Relaxed structures: P-3m1 CaMg2As2(10-11) on F-43m GaN(110)

2 cells of CaMg2As2(10-11) on 5 of GaN(110), with [1-210] along [001]; the film is strained by +3.7% and −1.0% in the plane and −0.6% along its normal. The learned potential PET-MAD placed the film on the substrate, for up to three pairs of terminations. DFT then relaxed up to 6 Å on each side of the interface, with the rest of the substrate held and the rest of the film rigid, and the same atoms of each slab alone.

The interface (24 As, 12 Ca, 60 Ga, 24 Mg and 60 N atoms), relaxed in r2SCAN+rVV10:
180
Lattice="0 4.4965 0 -15.8976 0 0 0 0 50.4" pbc="T T F"
N -15.895 3.362 6.56
N -12.715 3.362 6.56
N -9.536 3.362 6.56
N -6.356 3.362 6.56
N -3.177 3.362 6.56
Ga -14.306 2.466 6.788
Ga -11.126 2.466 6.788
Ga -7.947 2.466 6.788
Ga -4.767 2.466 6.788
Ga -1.588 2.466 6.788
Ga -15.896 0.015 8.118
Ga -12.716 0.015 8.118
Ga -9.537 0.015 8.118
Ga -6.357 0.015 8.118
Ga -3.177 0.015 8.118
N -14.306 1.116 8.158
N -11.127 1.116 8.158
N -7.947 1.116 8.158
N -4.768 1.116 8.158
N -1.588 1.116 8.158
N -12.717 3.382 9.742
N -9.538 3.382 9.742
N -6.358 3.382 9.742
N -3.179 3.382 9.742
N 0.001 3.382 9.742
Ga -14.307 2.258 9.77
Ga -11.127 2.258 9.77
Ga -7.948 2.258 9.77
Ga -4.768 2.258 9.77
Ga -1.589 2.258 9.77
Ga -12.718 0 11.336
Ga -9.539 0 11.336
Ga -6.359 0 11.336
Ga -3.179 0 11.336
Ga 0 0 11.336
N -14.308 1.124 11.336
N -11.128 1.124 11.336
N -7.949 1.124 11.336
N -4.769 1.124 11.336
N -1.59 1.124 11.336
Ga -14.308 2.248 12.925
Ga -11.128 2.248 12.925
Ga -7.949 2.248 12.925
Ga -4.769 2.248 12.925
Ga -1.59 2.248 12.925
N -12.718 3.372 12.925
N -9.539 3.372 12.925
N -6.359 3.372 12.925
N -3.179 3.372 12.925
N 0 3.372 12.925
Ga -12.718 0 14.515
Ga -9.539 0 14.515
Ga -6.359 0 14.515
Ga -3.179 0 14.515
Ga 0 0 14.515
N -14.308 1.124 14.515
N -11.128 1.124 14.515
N -7.949 1.124 14.515
N -4.769 1.124 14.515
N -1.59 1.124 14.515
Ga -14.308 2.248 16.105
Ga -11.128 2.248 16.105
Ga -7.949 2.248 16.105
Ga -4.769 2.248 16.105
Ga -1.59 2.248 16.105
N -12.718 3.372 16.105
N -9.539 3.372 16.105
N -6.359 3.372 16.105
N -3.179 3.372 16.105
N 0 3.372 16.105
Ga -12.718 0 17.695
Ga -9.539 0 17.695
Ga -6.359 0 17.695
Ga -3.179 0 17.695
Ga 0 0 17.695
N -14.308 1.124 17.695
N -11.128 1.124 17.695
N -7.949 1.124 17.695
N -4.769 1.124 17.695
N -1.59 1.124 17.695
Ga -14.326 2.26 19.245
Ga -11.099 2.265 19.243
N -12.716 3.351 19.234
Ga -7.922 2.247 19.293
Ga -4.772 2.233 19.327
Ga -1.615 2.239 19.295
N -9.518 3.378 19.286
N -6.349 3.384 19.317
N -3.187 3.377 19.309
N -0.016 3.365 19.277
Ga -12.71 0.043 20.725
Ga -0.021 0.005 20.838
N -14.318 1.121 20.805
N -11.11 1.13 20.802
Ga -9.503 0.023 20.863
N -7.929 1.14 20.891
N -4.771 1.125 20.943
N -1.597 1.121 20.891
Ga -3.198 4.478 20.931
Ga -6.344 4.481 20.951
Ga -11.084 2.303 22.349
N -12.704 3.362 22.287
Ga -14.294 2.275 22.368
Ga -1.592 2.237 22.514
Ga -7.948 2.256 22.505
N -3.184 3.317 22.527
N -15.87 3.362 22.458
N -9.539 3.417 22.477
Ga -4.788 2.192 22.63
N -6.366 3.363 22.58
Ga -12.665 0.205 23.561
Ga -15.77 0.182 23.857
N -11.206 1.271 23.932
Ga -9.674 0.125 24.038
N -1.526 1.038 24.013
N -14.183 1.178 23.957
N -8.045 1.134 24.062
Ga -3.156 4.461 24.095
Ga -6.433 0.042 24.187
N -4.765 1.025 24.182
Mg -8.653 2.276 25.633
Ca -12.567 1.978 25.88
Mg -1.35 1.289 26.018
As -10.483 4.071 26.423
As -2.647 3.486 26.459
Ca -4.712 1.223 26.577
As -6.563 3.413 26.604
As -14.935 0.993 27.121
Mg -8.374 0.143 27.804
Mg -0.095 3.3 27.765
Mg -11.125 0.821 29.024
Mg -3.106 3.267 29.03
As -4.395 0.994 29.722
As -12.319 3.087 29.717
Ca -14.479 0.932 30.016
Ca -6.413 3.156 30.009
As -8.637 0.903 30.227
As -0.746 3.177 30.324
Mg -1.994 0.912 30.978
Mg -9.943 3.161 30.978
Mg -4.854 0.93 32.322
Mg -12.803 3.178 32.322
As -14.081 0.932 33.019
As -6.132 3.18 33.019
Ca -8.266 0.918 33.297
Ca -0.317 3.166 33.297
As -2.452 0.909 33.578
As -10.401 3.157 33.578
Mg -11.681 0.912 34.276
Mg -3.732 3.161 34.276
Mg -14.54 0.93 35.619
Mg -6.591 3.178 35.619
As -7.87 0.932 36.317
As -15.819 3.18 36.317
Ca -2.055 0.918 36.595
Ca -10.004 3.166 36.595
As -12.138 0.909 36.876
As -4.189 3.157 36.876
Mg -5.469 0.912 37.573
Mg -13.418 3.161 37.573
Mg -8.329 0.93 38.917
Mg -0.38 3.178 38.917
As -1.663 0.926 39.574
As -9.612 3.174 39.574
Ca -11.736 0.915 39.89
Ca -3.787 3.163 39.89
As -5.939 0.921 40.187
As -13.887 3.169 40.187
Mg -15.187 0.923 40.876
Mg -7.238 3.171 40.876
Mg -2.182 0.919 42.155
Mg -10.131 3.168 42.155
As -11.376 0.919 42.926
As -3.428 3.167 42.926
Ca -5.489 0.924 43.13
Ca -13.437 3.172 43.13
As -15.616 0.917 43.494
As -7.667 3.165 43.494
Mg -8.957 0.917 43.863
Mg -1.008 3.165 43.863

The strained slab of P-3m1 CaMg2As2(10-11) alone (24 As, 12 Ca and 24 Mg atoms), relaxed in r2SCAN+rVV10:
60
Lattice="0 4.4965 0 -15.8976 0 0 0 0 32" pbc="T T F"
Mg -1.367 0.953 7.082
Mg -9.316 3.202 7.082
As -10.604 0.952 7.449
As -2.655 3.2 7.449
Ca -4.831 0.948 7.825
Ca -12.78 3.196 7.825
As -14.842 0.949 8.023
As -6.894 3.197 8.023
Mg -8.136 0.95 8.796
Mg -0.188 3.198 8.796
Mg -11.028 0.949 10.071
Mg -3.079 3.197 10.071
As -4.381 0.95 10.767
As -12.33 3.198 10.767
Ca -14.48 0.95 11.06
Ca -6.532 3.198 11.06
As -8.657 0.947 11.378
As -0.708 3.196 11.378
Mg -1.991 0.945 12.032
Mg -9.94 3.193 12.032
Mg -4.85 0.962 13.376
Mg -12.799 3.211 13.376
As -14.078 0.964 14.073
As -6.129 3.212 14.073
Ca -8.262 0.95 14.352
Ca -0.314 3.198 14.352
As -2.448 0.941 14.632
As -10.397 3.189 14.632
Mg -11.677 0.945 15.33
Mg -3.728 3.193 15.33
Mg -14.536 0.962 16.674
Mg -6.588 3.211 16.674
As -7.866 0.964 17.371
As -15.815 3.212 17.371
Ca -2.051 0.95 17.649
Ca -10 3.198 17.649
As -12.134 0.941 17.93
As -4.186 3.189 17.93
Mg -5.465 0.945 18.628
Mg -13.414 3.193 18.628
Mg -8.325 0.962 19.971
Mg -0.376 3.211 19.971
As -1.659 0.958 20.628
As -9.608 3.206 20.628
Ca -11.732 0.947 20.944
Ca -3.783 3.195 20.944
As -5.935 0.953 21.241
As -13.884 3.201 21.241
Mg -15.183 0.955 21.93
Mg -7.234 3.203 21.93
Mg -2.179 0.951 23.209
Mg -10.128 3.2 23.209
As -11.373 0.951 23.981
As -3.424 3.2 23.981
Ca -5.485 0.956 24.184
Ca -13.434 3.204 24.184
As -15.612 0.949 24.548
As -7.663 3.197 24.548
Mg -8.954 0.949 24.918
Mg -1.005 3.197 24.918
